Relaxed surfaces of GaTa4Pb2 (I4/mmm)

Miller indices refer to the conventional cell with roughly a = 3.4 Å, c = 24.6 Å. A slab's termination, or an adsorbate's site, needn't be the most stable one. Unless it was free, the lattice is the bulk crystal's, which may come from another functional.

A (001) slab (1 Ga, 2 Pb and 4 Ta atoms), relaxed in r2SCAN:
7
Lattice="3.4451 0 0 0 3.4451 0 0 0 24.2917" pbc="T T F"
Pb 0 0 7.464
Ta 1.723 1.723 9.289
Ta 0 0 10.674
Ga 1.723 1.723 12.146
Ta 0 0 13.618
Ta 1.723 1.723 15.003
Pb 0 0 16.828
